Relaxed point defects in TiV2O7 (Pa-3)

Each is one defect in a periodic cell, named by the atoms that it adds and removes. Nearby atoms may have rearranged, and its site needn't be the most stable one. Unless it was free, the lattice is the bulk crystal's, which may come from another functional.

One interstitial H atom (HO28Ti4V8), relaxed in r2SCAN with the lattice free:
41
Lattice="8.5563 0.0046 -0.0135 0.0047 8.5659 -0.002 -0.0137 -0.0019 8.6186" pbc="T T T"
Ti 0.14 8.548 0.076
O 5.99 3.438 0.508
O 6.947 7.761 0.517
O 8.084 1.658 0.799
O 4.892 5.95 0.801
V 7.596 3.268 0.998
V 5.333 7.563 0.981
O 3.501 3.751 1.638
O 0.989 8.041 1.644
O 7.757 3.705 2.625
O 5.145 8.02 2.593
V 3.316 3.294 3.248
V 1.092 7.541 3.277
O 3.742 1.664 3.426
O 0.564 5.957 3.414
O 1.705 3.48 3.707
O 2.691 7.666 3.792
Ti 4.307 0.005 4.236
O 0.069 0.012 4.278
Ti 0.057 4.307 4.277
O 4.31 4.344 4.266
O 6.029 0.961 4.676
O 6.944 5.089 4.848
O 4.982 6.984 5.148
V 7.581 1.051 5.212
O 8.13 2.611 5.172
V 5.34 5.331 5.304
O 3.579 0.605 5.935
O 0.876 4.85 5.948
O 7.488 0.451 6.936
O 5.136 4.849 6.909
H 6.668 8.539 7.11
V 3.278 1.024 7.534
V 1.044 5.296 7.572
O 3.729 2.623 7.763
O 0.556 6.902 7.768
O 1.612 0.83 7.88
O 2.653 5.136 8.041
O 0.041 4.277 8.61
Ti 4.317 4.292 8.585
O 4.291 8.563 8.558

One Ti vacancy (O56Ti7V16), relaxed in r2SCAN:
79
Lattice="-8.5662 -8.5662 0 0 8.5662 8.5662 -8.5662 0 -8.5662" pbc="T T T"
O -9.984 -1.336 -7.567
O -7.917 -0.403 -7.064
O -13.663 -4.923 -7.016
O -9.294 -0.384 -6.741
V -13.942 -5.284 -5.407
V -7.581 -0.984 -5.372
O -8.006 -2.601 -5.317
O -13.498 -6.883 -5.104
O -15.597 -5.023 -5.061
O -5.971 -0.794 -5.02
O -12.922 -4.276 -4.408
Ti -12.818 -8.484 -4.259
Ti -8.574 -4.158 -4.331
O -8.478 -0.054 -4.191
Ti -8.427 4.334 -4.051
O -10.269 -3.363 -3.826
O -9.199 2.603 -3.707
O -11.173 0.666 -3.617
O -12.462 -1.701 -3.48
V -11.898 -3.28 -3.351
V -9.55 1.001 -3.275
O -7.723 -3.405 -2.772
O -13.79 0.524 -2.602
O -5.149 0.513 -2.61
O -7.606 4.565 -2.52
O -12.052 -3.803 -1.774
O -9.174 0.688 -1.67
O -9.735 -7.24 -1.257
O -16.308 -1.63 -1.178
V -7.575 -3.235 -1.087
V -5.194 0.95 -0.953
V -13.925 1.101 -0.965
V -7.406 5.407 -0.963
O -13.12 2.636 -0.928
O -4.913 2.588 -0.776
O -5.954 -3.494 -0.647
O -8.118 -1.717 -0.566
O -5.785 5.233 -0.464
O -8.572 -4.49 -0.423
O -6.711 0.569 -0.303
O -3.916 0.058 -0.094
V -9.602 -5.885 0.007
Ti -12.766 -4.252 0.028
Ti -8.558 0.089 0.106
O -13.161 -0.086 0.163
O -8.532 4.64 0.194
O -11.15 -5.242 0.305
O -10.386 -0.495 0.417
O -11.113 3.629 0.528
O -8.95 1.88 0.679
O -12.078 -2.633 0.816
O -3.866 -2.568 0.886
V -11.896 -0.943 1.011
V -9.512 3.449 1.003
V -3.225 -1.064 1.1
O -9.09 -6.401 1.405
O -5.004 3.785 1.713
O -8.145 -0.361 1.964
O -11.984 -0.482 2.641
O -3.536 -0.51 2.615
O -9.42 3.733 2.663
V -5.292 3.318 3.308
V -7.731 -0.871 3.523
O -4.773 1.736 3.539
O -8.085 -2.521 3.663
O -6.078 -0.671 3.715
O -6.919 3.485 3.721
Ti -4.386 0.046 4.423
O -4.358 4.361 4.386
O -1.662 5.042 4.744
O -8.599 0.046 4.805
O -11.212 0.982 4.937
O -3.665 6.981 5.044
O -9.129 2.748 5.135
V -3.235 5.358 5.276
V -9.661 1.237 5.572
O -3.368 5.01 6.914
O -6.879 1.36 7.96
Ti -4.278 4.261 8.46
